Relaxed structures from a DFT study of Rh on Si's site in SiC (P63mc)

They can include metastable forms and reference structures, such as a clean host or a free molecule. Learned potentials proposed many of the starting structures, and made any amorphous part.

A periodic cell (C200RhSi199, charge +1), relaxed in HSE06:
400
Lattice="15.3638 0 0 -7.6819 13.3055 0 0 0 20.1123" pbc="T T T"
C 6.146 0 1.884
C 9.218 0 1.884
C -1.538 2.661 1.882
C 1.537 2.661 1.882
C 4.611 2.662 1.883
C 7.682 2.662 1.884
C 10.753 2.662 1.883
C -3.075 5.323 1.882
C 0 5.324 1.882
C 3.075 5.323 1.882
C 6.146 5.323 1.885
C 9.218 5.323 1.885
C -4.61 7.984 1.885
C -1.538 7.984 1.883
C 1.538 7.984 1.883
C 4.609 7.984 1.885
C 7.682 7.983 1.885
C -6.146 10.644 1.885
C -3.073 10.644 1.884
C 0 10.645 1.884
C 3.073 10.644 1.884
C 6.145 10.644 1.885
C -7.682 13.303 1.882
C -4.609 13.304 1.883
C 4.609 13.304 1.883
Si 0 1.77 2.499
Si 3.077 1.772 2.501
Si 6.147 1.774 2.51
Si 9.217 1.774 2.51
Si 12.287 1.772 2.501
Si -1.54 4.437 2.499
Si 1.54 4.437 2.499
Si 4.611 4.436 2.51
Si 7.682 4.435 2.511
Si 10.753 4.436 2.51
Si -3.074 7.098 2.51
Si 0 7.101 2.501
Si 3.074 7.098 2.51
Si 6.146 7.097 2.512
Si 9.218 7.097 2.512
Si -4.609 9.758 2.511
Si -1.537 9.759 2.51
Si 1.536 9.759 2.51
Si 4.609 9.758 2.512
Si 7.682 9.757 2.512
Si -6.145 12.417 2.51
Si -3.072 12.418 2.51
Si 0 12.419 2.511
Si 3.071 12.418 2.51
Si 6.145 12.417 2.51
C 0 1.771 4.397
C 3.08 1.77 4.398
C 6.146 1.773 4.404
C 9.217 1.773 4.404
C 12.283 1.77 4.398
C -1.539 4.437 4.397
C 1.539 4.437 4.397
C 4.609 4.435 4.405
C 7.682 4.435 4.405
C 10.754 4.435 4.405
C -3.073 7.096 4.405
C 0 7.106 4.398
C 3.073 7.096 4.405
C 6.145 7.096 4.406
C 9.218 7.096 4.406
C -4.609 9.758 4.405
C -1.536 9.759 4.404
C 1.536 9.759 4.404
C 4.609 9.758 4.405
C 7.682 9.757 4.406
C -6.146 12.419 4.405
C -3.072 12.418 4.404
C 0 12.419 4.405
C 3.071 12.418 4.404
C 6.145 12.419 4.405
Si 6.146 0 5.025
Si 9.217 0 5.025
Si 1.541 2.659 4.981
Si 4.614 2.662 5.021
Si 7.682 2.661 5.024
Si 10.749 2.662 5.021
Si 13.823 2.659 4.98
Si 0 5.328 4.98
Si 3.077 5.325 5.023
Si 6.147 5.323 5.025
Si 9.216 5.323 5.025
Si 12.286 5.325 5.023
Si -4.611 7.985 5.025
Si -1.54 7.988 5.021
Si 1.54 7.988 5.021
Si 4.611 7.985 5.025
Si 7.682 7.983 5.026
Si -6.146 10.642 5.025
Si -3.073 10.645 5.024
Si 0 10.646 5.025
Si 3.073 10.645 5.024
Si 6.145 10.642 5.025
Si -4.607 13.301 5.021
Si 4.607 13.301 5.021
Si 7.682 13.3 5.023
C 6.146 0 6.912
C 9.217 0 6.912
C 1.607 2.62 6.883
C 13.756 2.62 6.883
C 4.619 2.658 6.91
C 7.682 2.659 6.911
C 10.745 2.658 6.91
C 3.079 5.326 6.914
C 6.147 5.323 6.913
C 9.216 5.323 6.913
C 12.284 5.326 6.914
C 0 5.404 6.883
C -4.611 7.985 6.913
C -1.538 7.994 6.91
C 1.538 7.994 6.91
C 4.611 7.985 6.913
C 7.682 7.983 6.913
C -6.145 10.643 6.913
C -3.071 10.646 6.911
C 0 10.646 6.912
C 3.071 10.646 6.911
C 6.145 10.643 6.913
C -4.601 13.299 6.91
C 4.601 13.299 6.91
C 7.682 13.298 6.914
Si 4.615 0.884 7.545
Si 7.682 0.886 7.543
Si 10.749 0.884 7.545
Rh 0 3.549 7.517
Si 6.153 3.552 7.545
Si 9.21 3.552 7.545
Si 4.619 6.215 7.544
Si 7.682 6.211 7.543
Si 10.744 6.215 7.544
Si -3.08 8.876 7.545
Si 0 8.877 7.545
Si 3.079 8.875 7.545
Si 6.147 8.87 7.543
Si 9.216 8.87 7.543
Si -4.608 11.523 7.545
Si -1.535 11.532 7.543
Si 1.535 11.532 7.543
Si 4.608 11.523 7.545
Si 7.682 11.52 7.544
Si 1.539 0.848 7.557
Si 13.824 0.848 7.557
Si 3.108 3.565 7.557
Si 12.255 3.565 7.557
Si -1.569 6.232 7.557
Si 1.569 6.232 7.557
C 1.539 0.88 9.439
C 4.61 0.887 9.435
C 7.682 0.887 9.434
C 10.754 0.887 9.435
C 13.824 0.88 9.439
C 3.08 3.549 9.439
C 6.147 3.549 9.435
C 9.216 3.549 9.435
C 12.283 3.549 9.439
C -1.541 6.215 9.439
C 1.541 6.215 9.439
C 4.61 6.21 9.435
C 7.682 6.21 9.434
C 10.753 6.21 9.435
C -3.075 8.872 9.435
C 0 8.871 9.435
C 3.074 8.872 9.435
C 6.146 8.87 9.434
C 9.218 8.87 9.434
C -4.609 11.529 9.435
C -1.537 11.532 9.434
C 1.536 11.532 9.434
C 4.609 11.529 9.435
C 7.682 11.53 9.435
C 0 3.548 9.505
Si 6.147 -0.001 10.058
Si 9.216 -0.001 10.058
Si 1.563 2.646 10.068
Si 13.801 2.646 10.068
Si 4.618 2.659 10.061
Si 7.682 2.66 10.058
Si 10.745 2.659 10.061
Si 3.079 5.326 10.065
Si 6.148 5.323 10.059
Si 9.216 5.323 10.059
Si 12.285 5.326 10.065
Si 0 5.353 10.068
Si -4.611 7.985 10.059
Si -1.539 7.993 10.061
Si 1.539 7.993 10.061
Si 4.611 7.985 10.059
Si 7.682 7.983 10.058
Si -6.145 10.642 10.059
Si -3.072 10.645 10.058
Si 0 10.647 10.058
Si 3.072 10.645 10.058
Si 6.145 10.642 10.059
Si -4.602 13.299 10.061
Si 4.602 13.299 10.061
Si 7.682 13.299 10.065
C 0 -0.001 11.945
C 3.074 -0.001 11.944
C 6.146 0 11.942
C 9.218 0 11.942
C 12.29 -0.001 11.944
C 1.538 2.66 11.947
C 4.611 2.661 11.944
C 7.682 2.661 11.942
C 10.753 2.661 11.944
C 13.826 2.66 11.947
C -3.074 5.323 11.945
C 0 5.324 11.947
C 3.074 5.323 11.945
C 6.146 5.323 11.943
C 9.218 5.323 11.943
C -4.61 7.984 11.943
C -1.537 7.985 11.944
C 1.537 7.985 11.944
C 4.609 7.984 11.943
C 7.682 7.983 11.942
C -6.146 10.644 11.943
C -3.073 10.645 11.942
C 0 10.645 11.942
C 3.073 10.645 11.942
C 6.145 10.644 11.943
Si 0 1.771 12.575
Si 3.078 1.771 12.576
Si 6.147 1.773 12.574
Si 9.216 1.773 12.574
Si 12.285 1.771 12.576
Si -1.539 4.437 12.575
Si 1.539 4.437 12.575
Si 4.612 4.435 12.574
Si 7.682 4.435 12.573
Si 10.752 4.435 12.574
Si -3.074 7.099 12.574
Si 0 7.103 12.576
Si 3.074 7.099 12.574
Si 6.146 7.097 12.573
Si 9.218 7.097 12.573
Si -4.609 9.758 12.573
Si -1.537 9.76 12.574
Si 1.536 9.76 12.574
Si 4.609 9.758 12.573
Si 7.682 9.757 12.573
Si -6.144 12.416 12.574
Si -3.071 12.418 12.574
Si 0 12.419 12.573
Si 3.071 12.418 12.574
Si 6.144 12.416 12.574
C 0 1.774 14.463
C 3.073 1.774 14.464
C 6.146 1.774 14.463
C 9.218 1.774 14.463
C 12.29 1.774 14.464
C -1.537 4.435 14.463
C 1.536 4.435 14.463
C 4.609 4.435 14.463
C 7.682 4.435 14.463
C 10.754 4.435 14.463
C -3.073 7.097 14.463
C 0 7.097 14.464
C 3.073 7.097 14.463
C 6.145 7.096 14.463
C 9.218 7.096 14.463
C -4.609 9.758 14.463
C -1.536 9.758 14.463
C 1.536 9.758 14.463
C 4.609 9.758 14.463
C 7.682 9.757 14.463
C -6.146 12.418 14.463
C -3.073 12.418 14.463
C 0 12.419 14.463
C 3.072 12.418 14.463
C 6.145 12.418 14.463
Si 0 -0.001 15.085
Si 3.073 -0.001 15.085
Si 6.146 0 15.085
Si 9.218 0 15.085
Si 12.29 -0.001 15.085
Si -1.537 2.661 15.085
Si 1.537 2.661 15.085
Si 4.61 2.661 15.085
Si 7.682 2.661 15.085
Si 10.753 2.661 15.085
Si -3.074 5.323 15.085
Si 0 5.323 15.085
Si 3.074 5.323 15.085
Si 6.146 5.323 15.085
Si 9.217 5.323 15.085
Si -4.61 7.984 15.085
Si -1.537 7.985 15.085
Si 1.537 7.985 15.085
Si 4.61 7.984 15.085
Si 7.682 7.983 15.085
Si -6.146 10.644 15.085
Si -3.073 10.645 15.085
Si 0 10.645 15.085
Si 3.073 10.645 15.085
Si 6.145 10.644 15.085
C 0 0 16.969
C 3.073 0 16.97
C 6.146 0 16.97
C 9.218 0 16.97
C 12.291 0 16.97
C -1.537 2.661 16.969
C 1.536 2.661 16.969
C 4.609 2.661 16.97
C 7.682 2.661 16.97
C 10.754 2.661 16.97
C -3.073 5.322 16.969
C 0 5.323 16.969
C 3.073 5.322 16.969
C 6.146 5.322 16.97
C 9.218 5.322 16.97
C -4.61 7.984 16.97
C -1.537 7.984 16.97
C 1.536 7.984 16.97
C 4.609 7.984 16.97
C 7.682 7.983 16.97
C -6.146 10.644 16.97
C -3.073 10.645 16.97
C 0 10.645 16.97
C 3.073 10.645 16.97
C 6.145 10.644 16.97
Si 1.536 0.887 17.597
Si 4.609 0.887 17.598
Si 7.682 0.887 17.598
Si 10.754 0.887 17.598
Si 13.827 0.887 17.597
Si 0 3.548 17.596
Si 3.073 3.548 17.597
Si 6.146 3.549 17.598
Si 9.218 3.549 17.598
Si 12.29 3.548 17.597
Si -1.537 6.21 17.597
Si 1.537 6.21 17.597
Si 4.61 6.21 17.597
Si 7.682 6.21 17.598
Si 10.754 6.21 17.597
Si -3.073 8.871 17.598
Si 0 8.871 17.598
Si 3.073 8.871 17.598
Si 6.146 8.87 17.598
Si 9.218 8.87 17.598
Si -4.609 11.531 17.598
Si -1.537 11.532 17.598
Si 1.536 11.532 17.598
Si 4.609 11.531 17.598
Si 7.682 11.531 17.597
C 1.536 0.887 19.489
C 4.609 0.887 19.49
C 7.682 0.887 19.49
C 10.754 0.887 19.49
C 13.827 0.887 19.489
C 0 3.548 19.489
C 3.073 3.549 19.489
C 6.146 3.549 19.489
C 9.218 3.549 19.489
C 12.29 3.549 19.489
C -1.537 6.21 19.489
C 1.537 6.21 19.489
C 4.61 6.21 19.489
C 7.682 6.21 19.49
C 10.754 6.21 19.489
C -3.074 8.871 19.489
C 0 8.871 19.49
C 3.073 8.871 19.489
C 6.146 8.87 19.49
C 9.218 8.87 19.49
C -4.609 11.531 19.489
C -1.537 11.532 19.49
C 1.536 11.532 19.49
C 4.609 11.531 19.489
C 7.682 11.531 19.489
Si 3.073 -0.001 20.107
Si 6.146 0 20.109
Si 9.218 0 20.109
Si 12.29 -0.001 20.107
Si -1.537 2.661 20.105
Si 1.537 2.661 20.105
Si 4.61 2.661 20.107
Si 7.682 2.661 20.109
Si 10.753 2.661 20.107
Si -3.074 5.323 20.106
Si 0 5.323 20.105
Si 3.074 5.323 20.106
Si 6.146 5.323 20.109
Si 9.218 5.323 20.109
Si -4.61 7.984 20.109
Si -1.537 7.984 20.107
Si 1.537 7.984 20.107
Si 4.609 7.984 20.109
Si 7.682 7.983 20.11
Si -6.146 10.644 20.109
Si -3.073 10.645 20.109
Si 0 10.645 20.109
Si 3.073 10.645 20.109
Si 6.145 10.644 20.109
Si -7.682 13.304 20.106

A periodic cell (C200RhSi199, net moment 1 μB), relaxed in HSE06:
400
Lattice="15.3638 0 0 -7.6819 13.3055 0 0 0 20.1123" pbc="T T T"
Si 7.682 2.662 -0.002
Si 6.146 5.323 -0.002
Si 9.217 5.323 -0.002
Si -4.61 7.984 -0.002
Si 4.61 7.984 -0.002
Si 7.682 7.984 -0.001
Si -6.146 10.644 -0.002
Si -3.073 10.645 -0.002
Si 3.073 10.645 -0.002
Si 6.145 10.644 -0.002
C 6.146 0 1.884
C 9.218 0 1.884
C 1.538 2.661 1.878
C 4.612 2.663 1.879
C 7.682 2.662 1.884
C 10.752 2.663 1.879
C 13.826 2.661 1.878
C 0 5.325 1.878
C 3.075 5.324 1.879
C 6.146 5.323 1.885
C 9.218 5.323 1.885
C 12.288 5.324 1.879
C -4.61 7.984 1.885
C -1.539 7.986 1.879
C 1.539 7.986 1.879
C 4.609 7.984 1.885
C 7.682 7.984 1.885
C -6.146 10.644 1.885
C -3.073 10.645 1.884
C 0 10.645 1.884
C 3.073 10.645 1.884
C 6.145 10.644 1.885
C -4.609 13.303 1.879
C 4.609 13.303 1.879
C 7.682 13.303 1.879
Si 0 1.771 2.501
Si 3.077 1.772 2.501
Si 6.146 1.774 2.511
Si 9.218 1.774 2.511
Si 12.286 1.772 2.501
Si -1.539 4.437 2.501
Si 1.539 4.437 2.501
Si 4.609 4.436 2.511
Si 7.682 4.436 2.513
Si 10.754 4.436 2.511
Si -3.073 7.097 2.511
Si 0 7.102 2.501
Si 3.073 7.097 2.511
Si 6.145 7.097 2.514
Si 9.218 7.097 2.514
Si -4.609 9.758 2.513
Si -1.537 9.758 2.511
Si 1.536 9.758 2.511
Si 4.609 9.758 2.513
Si 7.682 9.758 2.514
Si -6.146 12.419 2.511
Si -3.073 12.418 2.511
Si 0 12.419 2.513
Si 3.072 12.418 2.511
Si 6.145 12.419 2.511
C 0 1.77 4.389
C 3.081 1.769 4.386
C 6.146 1.774 4.404
C 9.217 1.774 4.404
C 12.282 1.769 4.386
C -1.541 4.438 4.389
C 1.54 4.438 4.389
C 4.609 4.436 4.405
C 7.682 4.436 4.406
C 10.755 4.436 4.405
C -3.073 7.097 4.404
C 0 7.107 4.385
C 3.072 7.097 4.404
C 6.145 7.097 4.406
C 9.218 7.097 4.406
C -4.609 9.758 4.406
C -1.537 9.759 4.404
C 1.536 9.759 4.404
C 4.609 9.758 4.406
C 7.682 9.758 4.406
C -6.146 12.419 4.405
C -3.072 12.418 4.404
C 0 12.419 4.405
C 3.072 12.418 4.404
C 6.145 12.419 4.405
Si 0 0.002 5.024
Si 3.073 0.002 5.021
Si 6.145 0 5.025
Si 9.218 0 5.025
Si 12.29 0.002 5.021
Si -1.537 2.662 4.991
Si 1.536 2.661 4.991
Si 4.608 2.66 5.021
Si 7.682 2.661 5.025
Si 10.755 2.66 5.021
Si -3.072 5.322 5.024
Si 0 5.323 4.991
Si 3.071 5.322 5.024
Si 6.145 5.322 5.027
Si 9.218 5.322 5.027
Si -4.609 7.984 5.027
Si -1.535 7.984 5.021
Si 1.535 7.984 5.021
Si 4.609 7.984 5.027
Si 7.682 7.984 5.027
Si -6.146 10.645 5.027
Si -3.073 10.645 5.025
Si 0 10.645 5.025
Si 3.072 10.645 5.025
Si 6.145 10.645 5.027
C 6.146 0 6.912
C 9.217 0 6.912
C 1.608 2.62 6.852
C 13.755 2.62 6.852
C 4.617 2.658 6.91
C 7.682 2.66 6.912
C 10.746 2.658 6.91
C 3.076 5.324 6.914
C 6.146 5.323 6.914
C 9.217 5.323 6.914
C 12.288 5.324 6.914
C 0 5.406 6.852
C -4.61 7.984 6.914
C -1.538 7.992 6.91
C 1.537 7.992 6.91
C 4.61 7.984 6.914
C 7.682 7.984 6.914
C -6.146 10.644 6.914
C -3.072 10.645 6.912
C 0 10.646 6.912
C 3.071 10.645 6.912
C 6.145 10.644 6.914
C -4.603 13.3 6.91
C 4.602 13.3 6.91
C 7.682 13.302 6.914
Si 4.611 0.886 7.543
Si 7.682 0.887 7.542
Si 10.752 0.886 7.543
Rh 0 3.549 7.549
Si 6.149 3.55 7.543
Si 9.214 3.55 7.543
Si 4.612 6.211 7.543
Si 7.682 6.21 7.543
Si 10.751 6.211 7.544
Si -3.076 8.873 7.543
Si 0 8.874 7.543
Si 3.076 8.873 7.543
Si 6.146 8.87 7.543
Si 9.217 8.87 7.543
Si -4.609 11.528 7.543
Si -1.536 11.532 7.542
Si 1.535 11.532 7.542
Si 4.608 11.528 7.543
Si 7.682 11.528 7.544
Si 1.538 0.87 7.551
Si 13.825 0.87 7.551
Si 3.089 3.555 7.551
Si 12.274 3.556 7.551
Si -1.551 6.221 7.551
Si 1.55 6.221 7.551
C 1.537 0.888 9.44
C 4.609 0.887 9.435
C 7.682 0.887 9.434
C 10.754 0.887 9.435
C 13.826 0.888 9.44
C 3.072 3.547 9.44
C 6.146 3.548 9.435
C 9.218 3.548 9.435
C 12.291 3.547 9.44
C -1.535 6.21 9.44
C 1.535 6.21 9.44
C 4.608 6.209 9.436
C 7.682 6.209 9.435
C 10.755 6.209 9.436
C -3.073 8.871 9.435
C 0 8.871 9.435
C 3.073 8.871 9.435
C 6.145 8.871 9.435
C 9.218 8.871 9.435
C -4.609 11.532 9.435
C -1.537 11.532 9.434
C 1.536 11.532 9.434
C 4.609 11.532 9.435
C 7.682 11.533 9.436
C 0 3.548 9.608
Si 0 0.002 10.061
Si 3.073 0 10.058
Si 6.146 0 10.056
Si 9.218 0 10.056
Si 12.29 0 10.059
Si 1.54 2.659 10.087
Si 4.609 2.661 10.058
Si 7.682 2.661 10.056
Si 10.754 2.661 10.058
Si 13.823 2.659 10.087
Si -3.072 5.322 10.061
Si 0 5.327 10.087
Si 3.071 5.322 10.061
Si 6.145 5.323 10.057
Si 9.218 5.323 10.057
Si -4.609 7.983 10.057
Si -1.536 7.984 10.058
Si 1.536 7.984 10.058
Si 4.609 7.983 10.057
Si 7.682 7.984 10.056
Si -6.146 10.645 10.057
Si -3.073 10.645 10.056
Si 0 10.645 10.056
Si 3.072 10.645 10.056
Si 6.145 10.645 10.057
C 0 0.001 11.946
C 3.074 -0.001 11.945
C 6.146 0 11.942
C 9.218 0 11.942
C 12.289 -0.001 11.945
C 4.611 2.66 11.945
C 7.682 2.661 11.942
C 10.753 2.66 11.945
C -3.073 5.322 11.946
C 3.072 5.322 11.946
C 6.145 5.322 11.942
C 9.218 5.322 11.942
C -4.609 7.984 11.942
C -1.537 7.986 11.945
C 1.536 7.986 11.945
C 4.609 7.984 11.942
C 7.682 7.984 11.942
C -6.146 10.645 11.942
C -3.073 10.645 11.942
C 0 10.645 11.942
C 3.072 10.645 11.942
C 6.145 10.645 11.942
C 1.549 2.654 11.971
C 13.814 2.654 11.971
C 0 5.337 11.971
Si 0 1.774 12.581
Si 3.079 1.771 12.585
Si 6.146 1.774 12.572
Si 9.217 1.774 12.572
Si 12.284 1.77 12.585
Si -1.537 4.436 12.58
Si 1.536 4.436 12.58
Si 4.609 4.435 12.573
Si 7.682 4.435 12.571
Si 10.754 4.435 12.573
Si -3.073 7.097 12.573
Si 0 7.104 12.584
Si 3.072 7.097 12.573
Si 6.145 7.097 12.571
Si 9.218 7.097 12.571
Si -4.609 9.758 12.571
Si -1.537 9.759 12.572
Si 1.537 9.759 12.572
Si 4.609 9.758 12.571
Si 7.682 9.758 12.571
Si -6.145 12.419 12.573
Si -3.072 12.418 12.572
Si 0 12.419 12.571
Si 3.072 12.418 12.572
Si 6.145 12.419 12.573
C 0 1.773 14.47
C 3.078 1.772 14.473
C 6.146 1.774 14.463
C 9.217 1.774 14.463
C 12.286 1.772 14.473
C -1.538 4.436 14.47
C 1.537 4.436 14.47
C 4.609 4.435 14.464
C 7.682 4.435 14.462
C 10.754 4.435 14.464
C -3.073 7.097 14.464
C 0 7.102 14.473
C 3.072 7.097 14.464
C 6.145 7.097 14.462
C 9.218 7.097 14.462
C -4.609 9.758 14.462
C -1.537 9.759 14.463
C 1.536 9.759 14.463
C 4.609 9.758 14.462
C 7.682 9.758 14.462
C -6.145 12.419 14.464
C -3.072 12.418 14.463
C 0 12.419 14.462
C 3.072 12.418 14.463
C 6.145 12.419 14.464
Si 0 -0.001 15.086
Si 6.146 0 15.084
Si 9.218 0 15.084
Si 1.538 2.66 15.087
Si 4.611 2.661 15.087
Si 7.682 2.661 15.084
Si 10.752 2.661 15.087
Si 13.826 2.66 15.087
Si -3.074 5.323 15.086
Si 0 5.324 15.087
Si 3.073 5.323 15.086
Si 6.146 5.323 15.083
Si 9.218 5.323 15.083
Si -4.61 7.984 15.083
Si -1.537 7.986 15.087
Si 1.537 7.986 15.087
Si 4.609 7.984 15.083
Si 7.682 7.984 15.083
Si -6.146 10.645 15.084
Si -3.073 10.645 15.084
Si 0 10.645 15.084
Si 3.072 10.645 15.084
Si 6.145 10.645 15.084
Si -4.608 13.304 15.087
Si 4.607 13.304 15.087
C 0 -0.001 16.971
C 3.073 -0.001 16.972
C 6.146 0 16.97
C 9.218 0 16.97
C 12.29 -0.001 16.972
C -1.537 2.661 16.972
C 1.537 2.661 16.972
C 4.611 2.662 16.972
C 7.682 2.662 16.969
C 10.753 2.662 16.972
C -3.074 5.323 16.971
C 0 5.323 16.972
C 3.074 5.323 16.971
C 6.146 5.323 16.969
C 9.217 5.323 16.969
C -4.61 7.984 16.969
C -1.538 7.985 16.972
C 1.537 7.985 16.972
C 4.61 7.984 16.969
C 7.682 7.984 16.969
C -6.146 10.644 16.969
C -3.073 10.645 16.969
C 0 10.645 16.97
C 3.073 10.645 16.969
C 6.145 10.644 16.969
Si 1.536 0.887 17.598
Si 4.609 0.887 17.598
Si 7.682 0.888 17.598
Si 10.754 0.887 17.598
Si 13.827 0.887 17.598
Si 0 3.548 17.597
Si 3.073 3.549 17.598
Si 6.146 3.549 17.598
Si 9.217 3.549 17.598
Si 12.29 3.549 17.598
Si -1.537 6.21 17.598
Si 1.537 6.21 17.598
Si 4.61 6.21 17.598
Si 7.682 6.21 17.598
Si 10.753 6.21 17.598
Si -3.074 8.871 17.598
Si 0 8.871 17.598
Si 3.074 8.871 17.598
Si 6.146 8.871 17.598
Si 9.218 8.871 17.598
Si -4.61 11.53 17.598
Si -1.537 11.532 17.598
Si 1.536 11.532 17.598
Si 4.609 11.53 17.598
Si 7.682 11.531 17.598
C 1.536 0.886 19.488
C 4.609 0.887 19.489
C 7.682 0.888 19.49
C 10.754 0.887 19.489
C 13.827 0.886 19.488
C 0 3.549 19.487
C 3.074 3.549 19.488
C 6.147 3.55 19.489
C 9.217 3.55 19.489
C 12.29 3.549 19.488
C -1.538 6.21 19.488
C 1.537 6.21 19.488
C 4.61 6.211 19.489
C 7.682 6.21 19.49
C 10.753 6.211 19.489
C -3.075 8.871 19.489
C 0 8.871 19.489
C 3.074 8.871 19.489
C 6.146 8.87 19.49
C 9.218 8.87 19.49
C -4.61 11.53 19.489
C -1.537 11.532 19.49
C 1.536 11.532 19.49
C 4.609 11.53 19.489
C 7.682 11.53 19.489
Si 6.145 0 20.11
Si 9.218 0 20.11
Si -1.537 2.661 20.106
Si 1.537 2.661 20.106
Si 4.61 2.662 20.108
Si 10.753 2.662 20.108
Si -3.075 5.324 20.107
Si 0 5.323 20.106
Si 3.074 5.324 20.107
Si -1.538 7.985 20.107
Si 1.538 7.985 20.107
Si 0 10.645 20.11
Si -7.682 13.304 20.107
Si -4.609 13.304 20.108
Si 4.609 13.304 20.108
